Relaxed surfaces of CuY3SiSe7 (P63)

Miller indices refer to the conventional cell with roughly a = 10.3 Å, c = 6.0 Å. A slab's termination, or an adsorbate's site, needn't be the most stable one. Unless it was free, the lattice is the bulk crystal's, which may come from another functional.

A (10-10) slab (4 Cu, 28 Se, 4 Si and 12 Y atoms), relaxed in r2SCAN:
48
Lattice="6.0355 0 0 0 10.3098 0 0 0 32.747" pbc="T T F"
Se 3.606 3.488 7.651
Se 3.614 7.211 8.097
Si 4.424 5.184 8.864
Se 0.64 5.223 8.965
Y 4.804 9.694 9.085
Se 1.968 10.109 9.319
Y 2.036 2.786 9.906
Se 5.183 1.847 10.435
Y 1.952 7.294 10.592
Se 3.546 4.972 11.02
Se 5.149 8.143 11.185
Cu 2.151 0.033 11.705
Cu 5.3 0.057 11.945
Se 2.163 2.172 12.738
Se 0.471 5.488 12.851
Y 4.961 3.03 13.068
Se 2.142 8.529 13.238
Y 4.908 7.803 13.994
Se 5.161 0.356 14.252
Si 1.391 5.163 14.903
Se 3.643 5.16 14.915
Y 1.948 0.483 15.044
Se 0.463 3.222 15.657
Se 0.464 6.806 16.207
Se 3.482 8.658 16.54
Se 3.481 1.933 17.09
Y 4.966 4.671 17.703
Se 0.625 10.305 17.832
Si 4.409 10.301 17.844
Se 2.144 4.799 18.495
Y 1.89 7.662 18.753
Se 5.159 6.936 19.509
Y 1.944 2.125 19.679
Se 3.489 9.977 19.896
Se 5.181 2.983 20.009
Cu 2.282 5.097 20.802
Cu 5.169 5.122 21.042
Se 2.131 7.322 21.561
Se 0.529 0.183 21.727
Y 4.969 8.171 22.155
Se 2.165 3.308 22.312
Y 5.054 2.369 22.841
Se 4.986 5.356 23.428
Y 1.786 5.77 23.662
Se 3.658 10.242 23.782
Si 1.406 10.281 23.883
Se 0.597 8.254 24.65
Se 0.588 1.667 25.096

A (10-10) slab (4 Cu, 28 Se, 4 Si and 12 Y atoms), relaxed in r2SCAN:
48
Lattice="6.0355 0 0 0 10.3098 0 0 0 33.1571" pbc="T T F"
Cu 3.385 0.096 8.392
Se 2.329 2.18 8.516
Se 0.265 5.355 8.561
Se 2.265 8.413 8.809
Y 4.829 2.917 9.319
Se 5.351 0.167 9.723
Y 4.744 7.717 9.745
Si 1.22 5.136 10.612
Se 3.489 5.163 10.714
Y 1.884 0.355 10.768
Se 0.468 3.199 11.586
Se 0.391 6.808 11.925
Se 3.428 8.648 12.299
Se 3.453 1.915 12.726
Y 4.869 4.736 13.424
Si 4.361 0 13.566
Se 0.575 10.295 13.587
Se 2.106 4.865 14.289
Y 1.873 7.694 14.605
Se 5.117 7.035 15.181
Y 1.879 2.179 15.332
Se 3.429 10.04 15.639
Se 5.115 2.974 15.667
Cu 5.225 5.141 16.555
Cu 2.208 5.169 16.602
Se 0.411 0.27 17.519
Se 2.097 7.335 17.49
Y 4.897 8.13 17.825
Se 2.099 3.275 17.976
Y 4.891 2.615 18.552
Se 5.124 5.445 18.868
Si 1.344 0 19.591
Se 3.593 0.014 19.57
Y 1.851 5.574 19.733
Se 0.435 8.395 20.431
Se 0.41 1.662 20.858
Se 3.409 3.502 21.232
Se 3.486 7.111 21.572
Se 0.471 5.147 22.443
Y 4.901 9.955 22.389
Si 4.238 5.173 22.545
Y 1.726 2.593 23.412
Se 2.334 10.143 23.435
Y 1.812 7.393 23.838
Se 5.283 1.897 24.348
Se 3.283 4.955 24.596
Se 5.346 8.129 24.642
Cu 0.368 10.214 24.765

A (10-11) slab (6 Cu, 42 Se, 6 Si and 18 Y atoms), relaxed in r2SCAN with the first 34 atoms held:
72
Lattice="10.3098 0 0 5.1549 10.7771 0 0 0 30.7109" pbc="T T F"
Se 10.31 6.971 11.851
Y 12.482 9.176 11.941
Y 7.686 8.528 12.379
Y 7.779 2.726 12.659
Se 10.616 3.129 12.65
Se 6.806 5.481 12.669
Se 4.848 8.37 12.75
Se 3.218 5.071 12.946
Y 2.982 2.078 13.096
Se 10.024 10.29 13.06
Cu 10.31 1.264 14.036
Si 5.155 4.933 14.15
Se 8.146 0.464 14.451
Se 5.44 2.701 14.547
Y 10.761 5.411 14.486
Se 1.857 0.024 14.749
Se 12.247 7.92 14.662
Se 8.659 7.51 14.939
Si 10.31 9.089 14.983
Y 4.704 9.223 15.552
Se 8.453 4.077 15.652
Se 2.163 3.638 15.949
Se 5.155 6.196 16.018
Cu 10.31 2.954 16.536
Y 7.327 1.778 16.942
Se 10.31 10.351 16.851
Y 2.531 1.131 17.379
Y 7.779 6.106 17.659
Se 10.616 6.509 17.65
Se 6.806 8.861 17.669
Se 10.003 0.973 17.75
Se 13.528 8.451 17.946
Se 4.869 2.893 18.061
Y 2.982 5.458 18.097
Se 6.715 2.021 7.369
Se 5.279 10.678 7.557
Se 3.078 1.788 7.718
Y 12.947 10.427 8.278
Y 7.767 9.927 8.536
Si 5.062 1.623 8.831
Cu 5.093 8.748 8.99
Se 10.406 10.1 9.413
Se 12.323 4.563 9.538
Se 13.28 7.885 9.455
Y 10.846 2.101 9.574
Se 6.975 7.487 9.619
Se 8.729 4.133 9.691
Si 10.468 5.123 10.6
Se 8.441 0.752 10.714
Y 4.704 5.969 10.727
Se 5.152 2.843 10.775
Se 2.116 0.288 11.012
Cu 5.115 10.352 11.568
Cu 10.301 4.564 18.965
Se 8.069 3.746 19.119
Si 5.117 8.551 19.288
Y 10.719 8.729 19.456
Se 5.298 6.207 19.635
Se 1.869 3.339 19.698
Se 7.1 0.474 19.752
Se 3.547 0.091 19.99
Si 5.163 1.659 20.003
Se 8.561 7.214 20.445
Y 9.734 1.901 20.483
Se 12.264 7.095 21.051
Se 5.169 9.848 21.057
Cu 10.314 5.791 21.354
Y 7.292 5.063 21.7
Se 5.315 2.881 21.878
Y 3.567 5.094 21.903
Se 9.657 3.829 22.532
Se 5.446 6.002 23.479

A (20-21) slab (6 Cu, 42 Se, 6 Si and 18 Y atoms), relaxed in r2SCAN with the first 26 atoms held:
72
Lattice="10.3098 0 0 5.1549 15.0142 0 0 0 26.139" pbc="T T F"
Se 8.453 5.005 11.239
Se 8.146 1.199 11.311
Se 6.806 10.187 11.548
Se 1.857 0.883 11.738
Se 2.163 4.69 11.666
Se 13.528 9.893 11.946
Se 10.616 7.964 12.314
Cu 10.31 4.241 12.447
Y 7.779 7.586 12.456
Si 10.31 14.36 12.529
Se 12.247 13.152 12.615
Se 8.659 12.857 13.013
Y 15.014 14.677 13.02
Y 2.982 7.122 13.085
Si 5.155 10.164 13.127
Y 7.327 3.267 13.221
Y 10.761 10.727 13.285
Y 2.531 2.803 13.849
Se 5.155 1.159 13.87
Se 4.869 4.69 13.905
Cu 10.31 6.667 14.242
Se 5.44 8.193 14.245
Se 10.003 2.777 14.252
Se 5.155 11.977 14.468
Se 8.453 9.858 14.828
Se 8.146 6.051 14.9
Se 8.099 0.408 7.706
Se 6.776 5.169 7.744
Se 2.102 0.018 7.974
Se 6.638 10.989 8.034
Se 3.146 4.931 8.188
Se 12.524 8.408 8.648
Se 10.514 3.291 8.678
Cu 15.329 14.73 8.686
Y 7.788 2.895 9.022
Se 8.942 7.905 9.04
Si 10.602 9.301 9.211
Si 5.139 5.186 9.254
Y 2.768 2.295 9.446
Y 4.876 9.768 9.556
Y 11.003 5.882 9.677
Y 7.533 12.95 9.747
Y 12.568 13.862 9.773
Se 10.427 11.373 9.964
Se 9.951 14.831 10.32
Se 5.328 3.275 10.548
Se 4.807 13.041 10.537
Cu 10.317 1.85 10.586
Se 5.197 7.025 10.709
Se 1.679 0.098 15.25
Se 12.176 5.681 15.322
Se 12.369 9.605 15.258
Se 13.505 14.828 15.649
Cu 10.232 8.945 16.121
Y 7.547 12.358 16.075
Si 5.141 4.393 16.195
Y 5.731 0.744 16.501
Se 7.105 3.227 16.53
Y 9.841 4.532 16.494
Se 3.638 2.764 16.744
Y 13.418 11.921 16.734
Si 10.317 0.289 16.849
Y 7.367 8.131 16.759
Se 10.592 12.943 16.8
Y 12.773 7.805 17.339
Se 5.07 6.292 17.496
Se 9.978 7.289 17.849
Cu 9.547 11.11 17.757
Se 5.436 13.336 17.96
Se 10.293 2.156 18.061
Se 7.414 10.455 18.248
Se 13.609 10.007 18.623

A (11-22) slab (8 Cu, 56 Se, 8 Si and 24 Y atoms), relaxed in r2SCAN with the first 36 atoms held:
96
Lattice="11.9465 0 0 0 17.8571 0 0 0 26.1263" pbc="T T F"
Si 0.701 11.905 11.289
Se 4.785 13.598 11.329
Si 6.675 14.881 11.289
Y 1.367 3.183 11.533
Se 10.511 12.693 11.474
Se 7.326 11.25 11.795
Cu 1.14 0 12.039
Y 6.561 5.745 11.989
Cu 7.113 8.929 12.039
Se 3.432 5.164 12.121
Se 0.823 15.536 12.105
Se 9.159 4.259 12.265
Y 5.076 1.201 12.859
Se 11.432 1.426 12.888
Se 7.981 0.905 12.955
Se 5.194 8.033 13.043
Y 4.766 10.911 13.04
Y 10.66 6.946 13.086
Se 1.515 8.024 13.244
Se 1.84 11.905 13.235
Se 7.814 14.881 13.235
Y 10.35 16.656 13.268
Se 10.453 9.824 13.461
Se 4.215 16.431 13.616
Si 8.199 2.976 13.894
Se 0.336 4.669 13.934
Si 2.226 5.952 13.894
Se 6.063 3.765 14.078
Y 8.865 12.112 14.137
Se 2.877 2.321 14.399
Cu 2.665 0 14.643
Cu 8.638 8.929 14.643
Y 2.113 14.674 14.593
Se 8.321 6.607 14.709
Se 10.93 14.092 14.725
Se 4.711 13.188 14.87
Se 4.987 1.125 7.355
Se 10.667 7.734 7.524
Y 2.247 1.201 8.259
Se 7.711 9.958 8.273
Se 1.37 16.437 8.342
Y 7.956 7.204 8.412
Se 9.17 4.559 8.521
Se 3.058 3.94 8.668
Si 10.858 5.954 8.75
Si 4.915 2.775 8.768
Se 11.834 2.307 9.136
Se 5.417 6.665 9.359
Cu 5.805 8.979 9.376
Se 7.877 14.101 9.438
Cu 11.694 17.829 9.388
Y 6.15 11.975 9.453
Se 1.658 13.166 9.614
Y 11.37 14.829 9.779
Se 4.037 10.298 10.169
Se 0.481 9.839 10.265
Se 9.729 16.996 10.336
Se 6.386 3.014 10.397
Se 0.415 5.884 10.371
Se 5.899 16.888 10.526
Y 9.694 10.118 10.635
Y 9.5 1.901 10.737
Y 3.225 15.865 10.717
Se 2.991 0.921 10.904
Y 3.116 7.784 10.921
Se 8.722 7.501 11.044
Se 6.847 10.358 15.126
Se 0.54 17.181 15.382
Y 0.612 10.05 15.483
Se 3.561 9.714 15.657
Y 6.168 15.852 15.681
Se 9.372 3.012 15.798
Se 3.415 5.871 15.82
Se 5.95 0.816 15.94
Y 0.327 2.453 15.907
Se 8.967 16.959 15.857
Y 5.987 7.435 16.084
Se 11.517 7.451 16.109
Y 4.582 3.189 16.545
Si 3.865 11.812 16.59
Si 9.878 15.02 16.597
Se 10.299 11.21 16.74
Se 1.721 12.537 16.757
Se 7.913 13.781 16.792
Cu 4.003 0.112 17
Cu 9.897 8.893 16.97
Y 9.414 5.614 17.154
Se 3.666 15.638 17.224
Se 6.425 5.067 17.551
Y 7.695 10.95 17.651
Y 1.376 16.868 17.925
Se 2.424 1.611 17.951
Se 11.515 4.036 17.966
Se 7.951 8.21 18.14
Se 5.092 11.747 18.442
Se 11.108 15.171 18.454
